Relaxed point defects in BeAl2SiN4 (I-42m)

Each is one defect in a periodic cell, named by the atoms that it adds and removes. Nearby atoms may have rearranged, and its site needn't be the most stable one. Unless it was free, the lattice is the bulk crystal's, which may come from another functional.

Al in place of one N atom (Al25Be12N47Si12, charge +2), loosely relaxed in r2SCAN:
96
Lattice="-6.3304 -6.3304 -4.2229 6.3304 -6.3304 -4.2229 4.2203 -4.2203 8.4458" pbc="T T T"
Al 0.019 -10.37 -6.71
N -0.962 -9.528 -5.212
N 3.288 -9.37 -5.238
Al 0.321 -10.876 -4.476
Be 2.51 -10.312 -4.164
Si -4.239 -8.406 -4.201
Si 4.289 -8.372 -4.221
Si -0.013 -8.344 -4.22
Be 2.124 -6.335 -4.185
N 3.15 -11.593 -3.261
N 0.997 -9.53 -3.264
N 5.251 -9.469 -3.258
N -0.968 -11.64 -3.243
N -3.204 -9.454 -3.228
N -5.273 -7.368 -3.205
N -1.043 -7.407 -3.22
N 3.194 -7.426 -3.216
N 1.019 -5.252 -3.219
N 5.242 -5.261 -3.247
N -3.233 -5.21 -3.207
Al 2.083 -12.685 -2.109
Al 4.232 -10.526 -2.106
Al 6.335 -8.475 -2.131
Al -2.166 -8.398 -2.089
Al 2.121 -8.442 -2.081
Al -0.008 -6.317 -2.092
Al 4.227 -6.343 -2.084
Al -2.093 -4.204 -2.13
Al 2.092 -4.221 -2.093
Al -0.035 -10.559 -1.954
Al -4.363 -6.207 -2.021
N 3.125 -13.747 -0.982
N 1.071 -11.614 -0.96
N 5.31 -11.541 -1.023
N 3.095 -9.571 -0.987
N -1.116 -9.48 -0.966
N 5.177 -7.541 -0.985
N 1.075 -7.367 -0.991
N -3.206 -7.296 -0.97
N -1.096 -5.293 -0.988
N 3.138 -5.306 -0.974
N 1.083 -3.118 -0.971
Be 4.236 -12.588 -0.072
Si 2.094 -10.579 0.022
Si 6.335 -10.545 -0.001
Be 4.154 -8.521 0.008
Be -0.014 -8.421 0.018
Si 6.325 -6.749 0.016
Si -2.121 -6.316 -0.01
Si 2.105 -6.342 0.009
Be 0.002 -4.213 -0.004
Be 4.082 -4.23 0.017
N 5.368 -13.584 0.818
N -1.074 -11.574 0.985
N 3.129 -11.603 1.006
N 7.38 -11.554 0.978
N 5.282 -9.555 1.003
N -3.128 -9.522 0.997
N 1.08 -9.528 0.987
N 3.146 -7.364 0.983
N -1.103 -7.331 0.988
N 1.088 -5.298 0.975
N 7.377 -7.542 1.11
Al 2.078 -12.667 2.117
Al 6.355 -12.63 2.091
Al 4.199 -10.558 2.118
Al -0.002 -10.544 2.117
Al 8.452 -10.542 2.114
Al -2.107 -8.432 2.113
Al 2.122 -8.446 2.101
Al 4.222 -6.351 2.121
Al 0.006 -6.316 2.099
Al 2.107 -4.227 2.117
Al 6.292 -8.541 2.199
N 5.251 -11.632 3.241
N -1.009 -9.442 3.236
N 1.071 -7.39 3.197
N 5.243 -7.428 3.248
N 3.215 -5.24 3.224
N 1.036 -3.19 3.235
N 1.032 -11.629 3.253
N 3.183 -9.477 3.25
N 7.403 -9.525 3.286
Be -2.087 -10.54 4.205
Be 2.076 -10.524 4.236
Si 8.407 -8.451 4.213
Si 0.047 -8.399 4.173
Si 4.208 -8.444 4.237
Be 6.313 -6.352 4.241
Be 2.129 -6.317 4.209
Si 4.211 -4.218 4.242
Be 2.123 -2.156 4.251
N 3.201 -7.399 5.209
N 7.408 -7.433 5.229
Al 4.23 -6.32 6.333
N 3.187 -5.255 7.459

Al in place of one N atom (Al25Be12N47Si12, charge +4), loosely relaxed in r2SCAN:
96
Lattice="-6.3304 -6.3304 -4.2229 6.3304 -6.3304 -4.2229 4.2203 -4.2203 8.4458" pbc="T T T"
Al -0.169 -10.328 -6.796
N -0.934 -9.501 -5.236
N 3.23 -9.43 -5.207
Al 0.207 -10.737 -4.41
Si 4.271 -8.394 -4.219
Si 0.009 -8.282 -4.224
Be 2.114 -6.319 -4.203
Be 2.548 -10.319 -4.024
N 1.009 -9.521 -3.266
N 5.197 -5.295 -3.294
N -0.943 -11.661 -3.244
N 3.184 -11.611 -3.227
N 5.244 -9.474 -3.246
N -1.037 -7.401 -3.22
N 3.181 -7.43 -3.229
N 1.024 -5.256 -3.228
N -3.21 -5.213 -3.211
Al -4.201 -6.352 -2.165
Al 2.113 -12.67 -2.091
Al 4.261 -10.541 -2.078
Al 6.345 -8.487 -2.144
Al -2.133 -8.428 -2.096
Al 2.132 -8.421 -2.063
Al -0.001 -6.308 -2.085
Al 4.197 -6.336 -2.117
Al -2.086 -4.209 -2.113
Al 2.084 -4.223 -2.105
Al -0.008 -10.556 -1.908
N 3.132 -13.753 -0.968
N 5.32 -11.571 -0.991
N 3.12 -9.555 -0.986
N -1.109 -9.491 -0.961
N 5.243 -7.452 -1.023
N 1.074 -7.366 -0.986
N -3.181 -7.326 -0.974
N -1.091 -5.296 -0.979
N 3.136 -5.306 -0.98
N 1.08 -3.132 -0.98
N 1.095 -11.614 -0.949
Be 4.239 -12.581 -0.056
Si 2.111 -10.565 0.028
Si 6.348 -10.551 0.002
Be 4.159 -8.512 0.016
Be -0.007 -8.419 0.029
Si -2.101 -6.325 -0.002
Si 2.098 -6.339 0.013
Be 0.003 -4.224 -0.002
Be 4.006 -4.223 0
Si 2.095 -2.103 -0.006
Si 6.197 -6.693 0.112
N 5.377 -13.665 0.919
N -1.076 -11.574 0.988
N 3.151 -11.597 1.003
N 7.377 -11.567 0.983
N -3.138 -9.515 0.997
N 1.087 -9.528 0.988
N 5.293 -9.523 0.978
N 3.158 -7.361 0.979
N 7.378 -7.444 1.03
N -1.095 -7.344 0.992
N 1.087 -5.303 0.983
N 3.134 -3.134 0.985
N 1.062 -1.069 0.994
Al 2.057 -12.625 2.093
Al 6.365 -12.625 2.107
Al 8.453 -10.552 2.106
Al -0.004 -10.54 2.115
Al 4.214 -10.533 2.105
Al -2.104 -8.439 2.114
Al 2.117 -8.445 2.107
Al 0.01 -6.33 2.105
Al 2.101 -4.23 2.119
Al 6.298 -8.512 2.169
Al 4.182 -6.363 2.165
N 5.267 -11.603 3.23
N -1.018 -9.454 3.246
N 3.189 -9.474 3.243
N 7.391 -9.51 3.241
N 1.057 -7.403 3.215
N 5.252 -7.42 3.244
N 3.206 -5.232 3.231
N 1.036 -3.188 3.235
N 1.034 -11.629 3.254
Be 2.104 -10.529 4.215
Si 8.375 -8.455 4.179
Si 0.042 -8.423 4.182
Si 4.21 -8.446 4.238
Be 2.117 -6.331 4.222
Be 6.312 -6.344 4.25
Be 2.133 -2.164 4.225
Si 4.207 -4.217 4.25
N 3.195 -7.406 5.209
N 7.416 -7.435 5.228
Al 4.226 -6.329 6.327
N 3.162 -5.285 7.453
Be 4.23 -4.232 8.408

Al in place of one N atom (Al25Be12N47Si12, charge +6), loosely relaxed in r2SCAN:
96
Lattice="-6.3304 -6.3304 -4.2229 6.3304 -6.3304 -4.2229 4.2203 -4.2203 8.4458" pbc="T T T"
N -0.946 -9.476 -5.263
N 3.232 -9.435 -5.19
Al 0.027 -10.677 -4.366
Si 4.285 -8.392 -4.213
Si 0.019 -8.233 -4.24
Be 2.117 -6.329 -4.19
Be 2.549 -10.296 -4.004
N 0.985 -9.557 -3.309
N 5.219 -5.28 -3.275
N -0.924 -11.697 -3.232
N 3.164 -11.614 -3.243
N 5.256 -9.467 -3.237
N -1.04 -7.403 -3.22
N 3.186 -7.432 -3.222
N 1.02 -5.266 -3.237
N -3.165 -5.203 -3.234
Al -4.018 -6.495 -2.345
Al 2.132 -12.673 -2.07
Al 4.272 -10.54 -2.09
Al -2.101 -8.471 -2.096
Al 6.37 -8.476 -2.149
Al 2.14 -8.411 -2.056
Al 0 -6.307 -2.081
Al 4.193 -6.312 -2.13
Al -2.074 -4.197 -2.102
Al 2.069 -4.234 -2.121
Al 0.017 -10.575 -1.863
N 5.31 -7.368 -1.061
N 5.325 -11.566 -0.99
N 3.127 -9.554 -0.989
N -1.094 -9.505 -0.952
N 1.066 -7.379 -0.985
N -3.168 -7.343 -0.985
N -1.091 -5.297 -0.979
N 3.119 -5.311 -0.986
N 1.072 -3.148 -0.999
N 3.151 -13.759 -0.93
N 1.119 -11.628 -0.928
Be 4.26 -12.531 -0.08
Si 2.12 -10.562 0.038
Si 6.361 -10.544 -0.003
Be 4.107 -8.55 0.047
Be -0.004 -8.419 0.033
Si -2.094 -6.325 -0.005
Si 2.084 -6.344 0.009
Be 0.002 -4.228 -0.002
Be 3.889 -4.212 -0.025
Si 2.076 -2.13 -0.038
Si 6.051 -6.844 0.293
N 5.425 -13.68 0.958
N -1.07 -11.577 0.989
N 3.17 -11.607 1.007
N 7.38 -11.555 0.983
N -3.133 -9.504 0.998
N 1.094 -9.533 0.992
N 5.297 -9.494 0.97
N 3.167 -7.365 0.973
N 7.392 -7.443 1.048
N -1.1 -7.342 0.997
N 1.088 -5.307 0.983
N 3.125 -3.133 0.978
N 1.067 -1.078 0.961
Al 3.927 -14.36 1.508
Al 2.007 -12.582 2.075
Al 6.395 -12.617 2.119
Al 8.472 -10.559 2.101
Al -0.015 -10.53 2.114
Al 4.222 -10.523 2.103
Al 2.109 -8.45 2.112
Al -2.094 -8.442 2.12
Al 0.013 -6.332 2.103
Al 2.089 -4.229 2.121
Al 6.302 -8.545 2.217
Al 4.125 -6.391 2.228
N 5.286 -11.589 3.218
N 3.195 -9.472 3.234
N 7.402 -9.536 3.249
N 1.061 -7.397 3.216
N 3.198 -5.213 3.24
N 1.04 -3.178 3.237
N 1.025 -11.621 3.265
N -1.011 -9.45 3.254
N 5.257 -7.421 3.25
Be -2.092 -10.548 4.185
Be 2.137 -10.519 4.185
Si 4.203 -8.451 4.246
Si 8.36 -8.473 4.172
Si 0.053 -8.425 4.18
Be 2.105 -6.332 4.233
Be 2.138 -2.176 4.214
Be 6.31 -6.341 4.258
Si 4.21 -4.217 4.265
N 3.194 -7.402 5.206
N 7.423 -7.443 5.228
Al 4.223 -6.326 6.324
N 3.169 -5.282 7.458

Al in place of one N atom (Al25Be12N47Si12, charge -2), loosely relaxed in r2SCAN:
96
Lattice="-6.3304 -6.3304 -4.2229 6.3304 -6.3304 -4.2229 4.2203 -4.2203 8.4458" pbc="T T T"
Al 0.077 -10.663 -6.575
N -0.954 -9.478 -5.191
N 3.247 -9.423 -5.201
Al 0.107 -10.999 -4.29
Si -4.242 -8.404 -4.263
Be 2.325 -10.514 -4.208
Si -0.004 -8.352 -4.2
Si 4.266 -8.405 -4.212
Be -2.145 -6.316 -4.204
Be 2.147 -6.336 -4.196
N 5.198 -5.256 -3.389
N 5.297 -9.47 -3.274
N 3.272 -11.601 -3.217
N -3.262 -9.386 -3.216
N 0.959 -9.397 -3.156
N -1.051 -7.375 -3.223
N 3.24 -7.391 -3.201
N 1.029 -5.253 -3.236
N -3.212 -5.25 -3.238
N -1.254 -11.245 -3.002
Al 2.016 -12.623 -2.245
Al 6.411 -8.438 -2.152
Al 4.264 -10.509 -2.107
Al -2.137 -8.397 -2.088
Al 2.145 -8.409 -2.088
Al 0.007 -6.32 -2.095
Al -2.126 -4.236 -2.109
Al 2.13 -4.241 -2.123
Al -4.425 -6.283 -2.012
Al 4.374 -6.292 -2.015
Al -0.055 -10.452 -1.898
N 3.085 -13.693 -1.042
N 1.056 -11.59 -0.965
N 5.31 -11.556 -0.994
N 3.101 -9.566 -0.989
N 5.175 -7.652 -1.016
N -3.098 -7.305 -0.977
N 1.097 -7.339 -0.967
N -1.054 -5.282 -0.988
N 3.153 -5.286 -0.968
N 1.102 -3.151 -1.026
N -1.116 -9.413 -0.853
Si 6.635 -6.812 -0.361
Be 4.203 -12.644 -0.057
Si 2.108 -10.58 0.006
Si 6.329 -10.557 0.01
Be 4.191 -8.52 -0.004
Si -2.081 -6.31 0.001
Si 2.137 -6.321 0.014
Be 0.014 -4.205 -0.018
Be -0.011 -8.39 0.058
Be 4.062 -4.163 0.113
N 1.051 -1.057 0.847
N 5.297 -13.673 0.872
N -1.076 -11.581 0.991
N 3.138 -11.6 0.991
N 7.338 -11.59 1.011
N 5.268 -9.57 1.005
N 1.106 -9.522 0.995
N -1.062 -7.32 1.017
N 3.159 -7.339 1.01
N 1.108 -5.293 0.992
N 7.408 -7.601 1.05
Al 2.14 -12.704 2.11
Al 6.307 -12.699 2.12
Al 4.208 -10.575 2.121
Al 0.012 -10.546 2.105
Al 8.409 -10.545 2.12
Al 6.283 -8.494 2.13
Al -2.128 -8.4 2.107
Al 2.132 -8.427 2.112
Al 0.017 -6.303 2.126
Al 4.24 -6.256 2.111
Al 2.13 -4.222 2.128
N 1.057 -11.643 3.202
N 3.196 -9.472 3.238
N 7.356 -9.499 3.247
N -1.013 -9.437 3.192
N 1.055 -7.401 3.227
N 5.235 -7.404 3.23
N 1.042 -3.247 3.234
N 5.263 -11.626 3.251
N 3.175 -5.244 3.297
Si 0.015 -8.433 4.201
Si 4.217 -8.44 4.224
Si 8.402 -8.426 4.154
Be 2.108 -6.317 4.24
Be 6.326 -6.338 4.226
Be 2.132 -2.152 4.236
Si 4.202 -4.204 4.268
N 3.19 -7.427 5.215
N 7.412 -7.418 5.204
N 3.191 -3.202 5.25
Al 4.22 -6.34 6.327
N 3.144 -5.292 7.421
Be 4.217 -4.217 8.378

Al in place of one N atom (Al25Be12N47Si12, charge -4), loosely relaxed in r2SCAN:
96
Lattice="-6.3304 -6.3304 -4.2229 6.3304 -6.3304 -4.2229 4.2203 -4.2203 8.4458" pbc="T T T"
Al 0.229 -10.782 -6.61
N 3.287 -9.416 -5.22
N -1.039 -9.429 -5.119
Al 0.091 -10.912 -4.298
Be 2.315 -10.504 -4.286
Si 4.282 -8.397 -4.206
Si -0.031 -8.337 -4.192
Be -2.092 -6.306 -4.203
Be 2.15 -6.337 -4.2
N 5.173 -5.234 -3.367
N 5.298 -9.468 -3.265
N -3.079 -5.276 -3.26
N 3.265 -11.591 -3.248
N -3.266 -9.391 -3.198
N -1.055 -7.355 -3.197
N 3.237 -7.394 -3.2
N 1.036 -5.25 -3.239
N 0.913 -9.372 -3.119
N -1.271 -11.267 -3.006
Al 1.975 -12.591 -2.29
Al -4.406 -6.265 -2.156
Al 4.259 -10.512 -2.123
Al -2.142 -8.39 -2.082
Al 2.134 -8.408 -2.09
Al 6.415 -8.438 -2.134
Al 0.01 -6.309 -2.092
Al -2.08 -4.232 -2.123
Al 2.145 -4.247 -2.131
Al 4.376 -6.269 -2.004
Al -0.065 -10.469 -1.897
N 3.067 -13.683 -1.062
N 1.053 -11.587 -0.952
N 5.305 -11.55 -1.004
N 3.096 -9.57 -0.997
N 5.173 -7.632 -1.002
N -3.106 -7.293 -0.982
N 1.096 -7.334 -0.961
N -1.039 -5.275 -0.976
N 3.145 -5.284 -0.954
N 1.104 -3.174 -1.042
N -1.13 -9.423 -0.852
Si 6.657 -6.753 -0.394
Si 2.098 -2.104 -0.056
Be 0.009 -12.666 0.009
Be 4.207 -12.632 -0.047
Si 2.102 -10.577 0.013
Si 6.331 -10.574 0.015
Be 4.195 -8.516 -0.014
Si -2.078 -6.307 -0.006
Si 2.134 -6.32 0.023
Be 0.009 -4.21 -0.006
Be -0.026 -8.395 0.062
Be 4.055 -4.155 0.132
N 1.057 -1.13 0.831
N 5.272 -13.61 0.864
N 1.079 -13.734 0.977
N 3.129 -11.596 0.992
N 7.335 -11.601 1.025
N 5.273 -9.571 0.996
N 1.104 -9.514 0.996
N 7.404 -7.602 1.02
N -1.069 -7.324 1.018
N 3.146 -7.35 1.016
N 1.1 -5.308 1.01
Al 2.141 -12.703 2.121
Al 6.275 -12.726 2.143
Al 4.219 -10.583 2.11
Al 8.411 -10.553 2.128
Al 0.01 -10.546 2.099
Al 6.293 -8.494 2.111
Al -2.137 -8.403 2.108
Al 2.116 -8.429 2.138
Al 4.227 -6.267 2.113
Al 2.124 -4.231 2.132
Al 0.013 -6.333 2.155
N 1.048 -11.637 3.2
N -1.022 -9.452 3.153
N 3.224 -9.471 3.216
N 7.354 -9.498 3.24
N 5.246 -7.405 3.219
N 1.038 -3.259 3.238
N 5.257 -11.617 3.266
N 1.026 -7.437 3.263
N 3.167 -5.255 3.3
Be -2.054 -10.505 4.207
Si 4.225 -8.438 4.217
Si 8.403 -8.417 4.154
Be 2.096 -6.335 4.25
Be 2.111 -2.152 4.231
Si -0.056 -8.519 4.3
Si 4.195 -4.213 4.274
N 3.217 -7.407 5.208
N 5.257 -5.256 5.21
N 3.185 -3.207 5.25
Al 4.228 -6.33 6.337
N 3.155 -5.284 7.433

Al in place of one N atom (Al25Be12N47Si12, charge +3, atomic moments summing to 0.5 μB), loosely relaxed in r2SCAN:
96
Lattice="-6.3304 -6.3304 -4.2229 6.3304 -6.3304 -4.2229 4.2203 -4.2203 8.4458" pbc="T T T"
Al -0.057 -10.37 -6.741
N -0.952 -9.518 -5.218
N 3.254 -9.403 -5.221
Al 0.267 -10.809 -4.453
Si -4.236 -8.421 -4.216
Si 4.28 -8.383 -4.222
Si -0.005 -8.314 -4.223
Be 2.118 -6.326 -4.194
Be 2.531 -10.307 -4.074
N 1.008 -9.532 -3.273
N 5.246 -9.471 -3.253
N 5.22 -5.278 -3.271
N -0.961 -11.651 -3.242
N 3.168 -11.602 -3.242
N -5.273 -7.386 -3.216
N -1.041 -7.405 -3.218
N 3.188 -7.429 -3.223
N 1.021 -5.253 -3.223
N -3.222 -5.206 -3.211
Al 2.098 -12.678 -2.097
Al 4.249 -10.535 -2.09
Al 6.337 -8.482 -2.134
Al -2.153 -8.412 -2.092
Al 2.126 -8.43 -2.071
Al -4.277 -6.278 -2.104
Al -0.004 -6.313 -2.089
Al 4.213 -6.34 -2.101
Al -2.089 -4.204 -2.122
Al 2.088 -4.221 -2.1
Al -0.023 -10.559 -1.934
N 3.128 -13.75 -0.976
N 1.083 -11.612 -0.955
N 5.316 -11.557 -1.008
N 3.109 -9.561 -0.988
N -1.113 -9.485 -0.966
N 5.213 -7.493 -0.998
N 1.074 -7.366 -0.989
N -3.198 -7.307 -0.971
N -1.095 -5.294 -0.985
N 3.137 -5.306 -0.979
N 1.081 -3.124 -0.975
Be 4.24 -12.59 -0.061
Si 2.103 -10.571 0.024
Si 6.341 -10.549 0.001
Be 4.163 -8.512 0.01
Be -0.01 -8.422 0.022
Si -2.111 -6.32 -0.005
Si 2.102 -6.34 0.01
Be 0.002 -4.218 -0.004
Be 4.051 -4.226 0.006
Si 6.255 -6.706 0.08
N 5.369 -13.619 0.86
N -1.075 -11.574 0.986
N 3.14 -11.599 1.004
N 7.38 -11.56 0.981
N -3.133 -9.518 0.995
N 1.083 -9.528 0.988
N 5.287 -9.541 0.991
N 3.152 -7.362 0.978
N -1.101 -7.338 0.99
N 1.087 -5.3 0.977
N 3.13 -3.129 0.99
N 7.376 -7.497 1.076
Al 2.072 -12.65 2.105
Al 6.358 -12.626 2.095
Al -0.002 -10.543 2.116
Al 4.206 -10.546 2.112
Al 8.452 -10.545 2.11
Al -2.107 -8.436 2.114
Al 2.121 -8.445 2.101
Al 4.2 -6.357 2.143
Al 0.008 -6.323 2.1
Al 2.103 -4.229 2.117
Al 6.294 -8.528 2.185
N 5.259 -11.621 3.236
N 3.184 -9.474 3.246
N -1.013 -9.449 3.241
N 1.066 -7.396 3.203
N 5.246 -7.423 3.246
N 3.21 -5.235 3.227
N 1.036 -3.19 3.235
N 1.035 -11.631 3.253
N 7.397 -9.517 3.266
Be -2.096 -10.553 4.194
Be 2.091 -10.528 4.223
Si 8.393 -8.452 4.198
Si 0.043 -8.407 4.172
Si 4.209 -8.445 4.237
Be 2.124 -6.323 4.214
Be 6.313 -6.348 4.246
Si 4.209 -4.218 4.246
Be 2.124 -2.159 4.241
N 3.197 -7.402 5.208
N 7.411 -7.433 5.228
Al 4.228 -6.325 6.328
N 3.173 -5.271 7.454

Al in place of one N atom (Al25Be12N47Si12, charge +1, atomic moments summing to 0.4 μB), loosely relaxed in r2SCAN:
96
Lattice="-6.3304 -6.3304 -4.2229 6.3304 -6.3304 -4.2229 4.2203 -4.2203 8.4458" pbc="T T T"
Al 0.007 -10.46 -6.717
N -0.962 -9.513 -5.216
N 3.286 -9.383 -5.222
Al 0.409 -10.882 -4.525
Be 2.501 -10.401 -4.162
Si -4.238 -8.398 -4.195
Si 4.283 -8.383 -4.217
Si -0.022 -8.345 -4.215
Be -2.154 -6.301 -4.198
Be 2.119 -6.339 -4.193
N -0.952 -11.63 -3.273
N 5.262 -9.465 -3.25
N 5.188 -5.27 -3.307
N 3.234 -11.611 -3.195
N 0.981 -9.484 -3.237
N -3.198 -9.448 -3.227
N -5.266 -7.364 -3.201
N -1.054 -7.392 -3.217
N 3.195 -7.423 -3.218
N -3.239 -5.211 -3.199
N 1.02 -5.248 -3.22
Al 2.088 -12.673 -2.126
Al 4.253 -10.521 -2.088
Al 6.346 -8.466 -2.128
Al -2.176 -8.379 -2.081
Al 2.118 -8.44 -2.091
Al -0.007 -6.316 -2.091
Al 4.236 -6.34 -2.09
Al -2.102 -4.213 -2.118
Al 2.097 -4.217 -2.095
Al -0.034 -10.543 -1.983
Al -4.435 -6.141 -1.953
N 3.113 -13.747 -0.992
N 1.065 -11.604 -0.972
N 5.324 -11.547 -1.007
N 3.098 -9.563 -0.986
N -1.119 -9.479 -0.969
N 5.176 -7.545 -0.983
N 1.082 -7.358 -0.988
N -3.21 -7.283 -0.957
N -1.087 -5.293 -0.981
N 3.145 -5.3 -0.978
N 1.087 -3.116 -0.972
Be 4.231 -12.599 -0.064
Si 2.091 -10.575 0.013
Si 6.342 -10.553 0.007
Be 4.157 -8.519 0.005
Be -0.008 -8.422 0.018
Si 6.35 -6.734 -0.014
Si -2.11 -6.318 0.007
Si 2.111 -6.334 0.007
Be 0.004 -4.209 -0.001
Be 4.119 -4.224 0.008
N 5.34 -13.601 0.829
N -1.076 -11.573 0.984
N 3.124 -11.597 0.997
N 7.376 -11.57 0.989
N 5.277 -9.559 0.998
N -3.13 -9.528 1
N 1.08 -9.527 0.988
N 3.147 -7.36 0.983
N -1.085 -7.346 0.992
N 1.091 -5.297 0.981
N 7.373 -7.542 1.107
Al 2.089 -12.67 2.116
Al 6.341 -12.657 2.104
Al 4.196 -10.563 2.116
Al -0.002 -10.544 2.118
Al 8.445 -10.548 2.118
Al -2.111 -8.432 2.114
Al 2.121 -8.442 2.102
Al 0.01 -6.319 2.106
Al 4.236 -6.337 2.1
Al 2.114 -4.222 2.115
Al 6.281 -8.533 2.182
N 1.032 -11.628 3.249
N 5.246 -11.631 3.242
N 3.182 -9.473 3.247
N -1.013 -9.444 3.235
N 1.066 -7.397 3.207
N 5.237 -7.421 3.241
N 3.22 -5.242 3.219
N 1.041 -3.194 3.241
N 7.377 -9.525 3.263
Be -2.097 -10.546 4.204
Si 8.383 -8.45 4.189
Si 0.037 -8.407 4.189
Si 4.208 -8.442 4.235
Be 2.127 -6.325 4.214
Be 6.313 -6.343 4.235
Si 4.212 -4.216 4.238
Be 2.126 -2.146 4.255
N 3.199 -7.405 5.213
N 7.401 -7.423 5.219
Al 4.228 -6.322 6.334
N 3.181 -5.265 7.457

Al in place of one N atom (Al25Be12N47Si12, charge +5, atomic moments summing to 0.4 μB), loosely relaxed in r2SCAN:
96
Lattice="-6.3304 -6.3304 -4.2229 6.3304 -6.3304 -4.2229 4.2203 -4.2203 8.4458" pbc="T T T"
N -0.937 -9.49 -5.243
N 3.229 -9.433 -5.196
Al 0.133 -10.724 -4.408
Si 4.277 -8.393 -4.216
Si 0.013 -8.255 -4.228
Be 2.115 -6.325 -4.195
Be 2.538 -10.308 -4.015
N 0.994 -9.54 -3.29
N 5.209 -5.287 -3.284
N -0.93 -11.678 -3.24
N 3.172 -11.612 -3.235
N 5.249 -9.471 -3.242
N -1.04 -7.4 -3.216
N 3.184 -7.431 -3.225
N 1.022 -5.259 -3.232
N -3.185 -5.206 -3.224
Al -4.095 -6.433 -2.268
Al 2.124 -12.67 -2.078
Al 4.265 -10.54 -2.085
Al -2.116 -8.452 -2.096
Al 6.357 -8.484 -2.146
Al 2.133 -8.418 -2.062
Al 0.001 -6.306 -2.082
Al 4.195 -6.322 -2.123
Al -2.079 -4.199 -2.106
Al 2.077 -4.229 -2.112
Al 0.006 -10.563 -1.888
N 3.141 -13.757 -0.95
N 5.321 -11.568 -0.991
N 3.122 -9.555 -0.987
N -1.102 -9.498 -0.956
N 1.071 -7.372 -0.985
N 5.269 -7.418 -1.043
N -3.173 -7.335 -0.978
N -1.092 -5.296 -0.979
N 3.13 -5.307 -0.981
N 1.076 -3.14 -0.989
N 1.107 -11.62 -0.938
Be 4.254 -12.554 -0.068
Si 2.116 -10.564 0.035
Si 6.353 -10.547 -0.001
Be 4.131 -8.533 0.032
Be -0.005 -8.419 0.031
Si -2.097 -6.323 -0.001
Si 2.092 -6.341 0.011
Be 0.002 -4.226 -0.002
Be 3.953 -4.214 -0.017
Si 2.087 -2.119 -0.022
Si 6.109 -6.774 0.216
N 5.403 -13.668 0.936
N -1.073 -11.576 0.989
N 3.161 -11.604 1.006
N 7.379 -11.561 0.983
N -3.135 -9.509 0.995
N 1.091 -9.53 0.992
N 5.293 -9.511 0.975
N 3.163 -7.363 0.976
N 7.384 -7.443 1.039
N -1.098 -7.344 0.995
N 1.087 -5.304 0.982
N 3.133 -3.136 0.98
N 1.064 -1.075 0.977
Al 3.979 -14.44 1.576
Al 2.032 -12.602 2.088
Al 6.381 -12.62 2.114
Al 8.464 -10.555 2.103
Al -0.009 -10.535 2.115
Al 4.217 -10.529 2.106
Al -2.1 -8.441 2.117
Al 2.113 -8.447 2.11
Al 0.012 -6.33 2.103
Al 2.096 -4.23 2.118
Al 6.298 -8.532 2.195
Al 4.153 -6.375 2.197
N 5.277 -11.597 3.225
N 3.192 -9.472 3.239
N 7.397 -9.524 3.244
N 1.059 -7.399 3.214
N 5.255 -7.42 3.247
N 3.202 -5.221 3.236
N 1.038 -3.184 3.236
N 1.028 -11.624 3.261
N -1.015 -9.451 3.251
Be -2.097 -10.554 4.184
Be 2.122 -10.523 4.199
Si 8.366 -8.464 4.175
Si 0.047 -8.422 4.18
Si 4.207 -8.448 4.242
Be 2.111 -6.33 4.227
Be 2.135 -2.172 4.218
Be 6.311 -6.341 4.254
Si 4.21 -4.218 4.257
N 3.194 -7.402 5.208
N 7.421 -7.439 5.23
Al 4.225 -6.327 6.326
N 3.165 -5.283 7.456
